Relaxed structures from a DFT study of interstitial O in amorphous InGaZnO4 of low density (5.53 g/cm³)

They can include metastable forms and reference structures, such as a clean host or a free molecule. Learned potentials proposed many of the starting structures, and made any amorphous part.

A periodic cell (Ga24In24O97Zn24, charge -2), relaxed in r2SCAN:
169
Lattice="13.19 0 0 0 13.19 0 0 0 13.19" pbc="T T T"
In 8.015 4.754 0.144
O 5.924 11.117 0.05
Zn 8.342 7.667 0.158
O 5.614 0.917 0.359
In 11.379 4.779 0.36
Zn 12.769 7.797 0.443
O 11.339 11.708 0.371
O 0.379 0.798 0.518
Ga 3.144 7.214 0.471
O 9.996 1.367 0.622
O 4.5 3.821 0.623
O 9.698 8.894 0.624
Ga 5.726 9.409 0.645
Zn 9.505 12.691 0.638
O 7.419 3.015 1.242
O 4.573 8.067 1.225
Zn 11.822 1.479 1.268
O 7.611 6.398 1.526
O 0.681 11.208 1.617
Zn 1.422 4.463 1.734
O 9.765 4.71 1.711
O 2.406 6.225 1.797
O 3.359 12.572 1.784
Zn 1.481 13.015 1.937
O 12.761 4.785 1.987
Ga 12.071 11.291 2.014
O 8.796 11.546 2.041
In 6.501 1.271 2.181
In 9.243 2.688 2.344
O 13.15 7.837 2.276
O 6.723 9.171 2.269
Ga 4.254 3.817 2.426
In 9.106 9.553 2.535
In 5.962 7.079 2.664
O 11.305 2.513 2.909
O 2.562 3.498 2.967
O 11.515 12.724 3.039
Ga 1.442 7.108 3.106
O 11.203 10.086 3.123
O 5.192 5.209 3.164
O 6.098 12.663 3.214
O 8.271 1.127 3.283
Ga 4.297 12.326 3.337
O 5.409 2.633 3.368
In 9.142 5.894 3.404
O 9.787 7.83 3.446
O 0.883 0.799 3.499
Ga 12.038 4.151 3.546
Zn 11.725 8.2 3.594
In 8.15 12.358 3.83
Ga 6.075 9.907 3.89
Zn 12.208 1.06 3.962
O 8.38 3.923 4.112
O 4.414 10.652 4.066
Ga 6.555 4.388 4.221
O 2.201 8.318 4.272
O 3.662 0.454 4.426
O 1.131 5.814 4.432
O 7.177 6.294 4.361
O 10.946 5.28 4.454
O 7.727 10.349 4.51
Zn 1.752 4.034 4.633
O 5.405 8.299 4.593
Zn 11.106 11.529 4.561
O 13.101 3.303 4.847
Ga 1.953 0.87 4.916
Zn 3.586 9.194 5.204
In 4.757 2.017 5.302
O 12.489 7.855 5.344
O 9.404 12.045 5.532
Zn 1.172 7.376 5.64
O 11.591 1.067 5.786
O 2.564 2.541 5.801
O 5.876 3.693 5.793
Ga 6.51 7.349 5.774
O 12.127 10.909 5.996
Zn 9.063 3.756 6.146
Zn 11.776 5.967 6.104
O 1.627 12.869 6.274
Ga 12.253 2.679 6.363
O 7.876 8.268 6.572
In 8.321 10.39 6.69
O 8.189 5.359 6.866
In 11.752 9.026 6.917
In 10.005 0.301 6.961
O 4.879 0.797 6.959
O 8.756 2.005 7.028
O 10.927 3.814 6.961
O 5.407 6.562 6.982
O 10.69 7.167 7.126
O 3.398 9.568 7.134
Zn 6.333 4.873 7.286
O 6.486 11.146 7.286
Ga 8.925 6.947 7.45
In 13.174 12.027 7.368
O 1.336 7.518 7.5
Ga 2.014 2.894 7.588
O 0.314 2.26 7.686
O 12.968 5.215 7.706
In 3.13 13.018 7.712
O 9.983 9.791 7.849
O 2.442 4.543 8.145
Ga 1.958 9.104 8.176
O 0.236 9.998 8.154
Zn 5.035 10.236 8.238
Zn 6.787 12.726 8.239
Zn 5.136 2.06 8.435
O 8.785 12.514 8.402
O 11.587 13.037 8.361
Ga 1.292 5.974 8.498
O 3.093 1.814 8.72
Ga 11.655 4.27 8.651
Zn 4.918 7.344 8.677
O 5.486 3.915 8.793
In 8.276 2.134 9.041
O 3.944 11.676 9.018
O 1.266 12.773 8.993
O 8.822 7.376 9.241
O 6.502 1.069 9.268
O 3.174 6.718 9.422
O 5.715 8.915 9.418
In 12.861 1.14 9.505
O 8.253 4.146 9.533
Zn 3.872 4.875 9.475
Ga 9.908 8.968 9.523
O 11.535 2.782 9.709
O 11.068 5.491 9.864
O 11.641 8.253 9.902
O 5.94 6.244 10.045
O 1.901 9.146 10.064
Ga 6.603 4.578 10.209
In 9.988 12.534 10.173
O 0.756 6.418 10.29
In 12.96 9.875 10.308
O 11.029 10.726 10.38
O 9.104 1.204 10.632
Ga 2.908 1.864 10.592
Zn 9.338 5.394 10.618
In 7.176 7.883 10.57
In 2.558 11.761 10.557
Ga 12.153 6.67 10.689
O 1.095 1.969 10.897
O 3.68 3.501 10.937
Ga 2.263 7.406 10.923
O 8.759 9.397 10.911
O 11.679 0.446 11.174
O 3.445 0.348 11.422
O 0.663 11.462 11.453
In 10.516 2.248 11.672
O 6.619 3.973 11.902
O 8.265 6.395 11.887
Zn 7.529 10.643 12.14
O 9.02 11.821 12.112
O 9.788 4.145 12.228
O 3.31 6.152 12.156
In 10.466 10.126 12.353
O 3.181 10.922 12.413
Ga 3.328 4.346 12.521
O 12.024 6.443 12.52
O 6.831 8.74 12.547
O 12.573 9.334 12.481
Zn 12.667 12.642 12.45
Ga 0.66 2.336 12.63
O 1.895 8.201 12.711
Zn 5.892 2.629 12.906
O 12.15 2.924 12.926
In 1.337 10.225 13.1
In 4.366 12.522 13.115
O 1.726 3.703 13.163

A periodic cell (Ga24In24O97Zn24, charge -2), relaxed in HSE06:
169
Lattice="13.19 0 0 0 13.19 0 0 0 13.19" pbc="T T T"
O 5.91 11.09 0.019
In 8.014 4.746 0.142
Zn 8.365 7.656 0.136
O 5.648 0.894 0.357
In 11.377 4.769 0.369
O 11.346 11.694 0.371
O 0.375 0.796 0.518
Ga 3.16 7.216 0.461
Zn 12.684 7.809 0.462
O 9.998 1.36 0.626
O 4.481 3.78 0.622
O 9.727 8.89 0.6
Ga 5.752 9.389 0.632
Zn 9.514 12.678 0.641
O 7.425 3.016 1.246
O 4.608 8.041 1.207
Zn 11.819 1.478 1.273
O 7.627 6.39 1.512
O 0.688 11.199 1.593
Zn 1.421 4.495 1.728
O 9.77 4.699 1.718
O 2.387 6.265 1.789
O 3.375 12.588 1.785
Zn 1.486 13.008 1.939
O 12.751 4.776 1.988
Ga 12.085 11.288 2.012
O 8.806 11.533 2.059
In 6.501 1.273 2.182
In 9.242 2.681 2.341
O 13.125 7.834 2.279
O 6.739 9.162 2.259
Ga 4.26 3.804 2.424
In 9.136 9.548 2.502
In 5.985 7.064 2.644
O 11.298 2.512 2.911
O 2.566 3.536 2.966
O 11.549 12.72 3.04
O 5.227 5.192 3.128
Ga 1.431 7.132 3.105
O 11.206 10.092 3.122
O 6.102 12.674 3.214
O 8.275 1.111 3.255
Ga 4.307 12.33 3.338
O 5.39 2.609 3.365
In 9.146 5.888 3.396
O 9.778 7.827 3.415
O 0.897 0.789 3.515
Ga 12.022 4.153 3.543
Zn 11.717 8.202 3.608
In 8.141 12.354 3.829
Ga 6.074 9.888 3.87
Zn 12.218 1.069 3.967
O 4.425 10.65 4.043
O 8.379 3.922 4.107
Ga 6.564 4.389 4.216
O 7.179 6.289 4.347
O 2.175 8.349 4.268
O 3.666 0.44 4.441
O 10.941 5.293 4.449
O 1.138 5.836 4.425
O 7.696 10.368 4.521
Zn 1.736 4.043 4.625
O 5.402 8.285 4.564
Zn 11.105 11.537 4.56
O 13.086 3.319 4.848
Ga 1.961 0.853 4.93
Zn 3.575 9.214 5.189
In 4.739 2.024 5.299
O 12.476 7.875 5.365
O 9.389 12.049 5.533
Zn 1.16 7.387 5.637
O 11.571 1.092 5.78
O 2.554 2.538 5.8
O 5.859 3.695 5.772
Ga 6.495 7.34 5.754
O 12.117 10.931 6.012
Zn 11.754 5.981 6.117
Zn 9.059 3.753 6.176
O 1.633 12.868 6.296
Ga 12.247 2.689 6.364
O 7.864 8.258 6.539
In 8.301 10.361 6.658
O 8.174 5.357 6.874
In 11.73 9.053 6.91
In 10.018 0.295 6.961
O 4.847 0.823 6.957
O 10.935 3.828 6.973
O 5.403 6.572 6.976
O 8.78 2 7.056
O 10.666 7.198 7.117
O 3.39 9.58 7.132
Zn 6.305 4.874 7.277
O 6.521 11.134 7.345
Ga 8.906 6.95 7.438
In 13.185 12.023 7.383
O 1.374 7.508 7.494
Ga 2.01 2.891 7.587
O 0.307 2.276 7.685
O 12.959 5.236 7.721
In 3.129 13.028 7.726
O 9.958 9.802 7.838
O 0.224 9.991 8.147
O 2.421 4.539 8.15
Ga 1.953 9.104 8.169
Zn 5.027 10.238 8.262
Zn 6.84 12.708 8.29
O 11.615 13.056 8.343
Zn 5.141 2.053 8.444
O 8.825 12.58 8.447
Ga 1.289 5.981 8.504
O 3.084 1.818 8.727
Ga 11.663 4.276 8.662
Zn 4.92 7.331 8.692
O 5.479 3.915 8.799
O 3.92 11.681 9.023
O 1.265 12.784 9.001
In 8.292 2.105 9.058
O 8.799 7.403 9.215
O 6.511 1.071 9.274
O 3.175 6.703 9.441
O 5.713 8.906 9.431
In 12.863 1.151 9.502
O 8.245 4.11 9.547
Zn 3.851 4.853 9.479
Ga 9.894 8.963 9.505
O 11.557 2.795 9.727
O 11.061 5.498 9.866
O 11.621 8.263 9.925
O 5.965 6.239 10.04
O 1.879 9.135 10.048
Ga 6.602 4.568 10.212
In 10.008 12.549 10.198
O 0.743 6.432 10.291
In 12.958 9.868 10.3
O 11.045 10.745 10.384
Ga 2.898 1.862 10.596
Zn 9.344 5.338 10.634
In 7.183 7.875 10.563
In 2.554 11.794 10.568
O 9.122 1.211 10.656
Ga 12.141 6.675 10.696
O 1.092 1.952 10.912
O 3.667 3.493 10.946
Ga 2.258 7.41 10.921
O 8.769 9.398 10.903
O 11.692 0.452 11.171
O 3.459 0.359 11.425
O 0.664 11.446 11.44
In 10.53 2.244 11.684
O 6.616 3.976 11.909
O 8.277 6.377 11.878
Zn 7.528 10.639 12.115
O 9.027 11.811 12.112
O 3.299 6.133 12.169
O 9.789 4.126 12.251
In 10.474 10.131 12.333
O 3.165 10.963 12.412
Zn 12.674 12.633 12.444
Ga 3.318 4.334 12.528
O 11.999 6.433 12.526
O 6.855 8.729 12.536
O 12.585 9.327 12.476
Ga 0.655 2.333 12.639
O 1.96 8.231 12.684
Zn 5.897 2.621 12.913
O 12.149 2.925 12.932
In 1.342 10.218 13.079
In 4.377 12.522 13.12
O 1.718 3.698 13.17
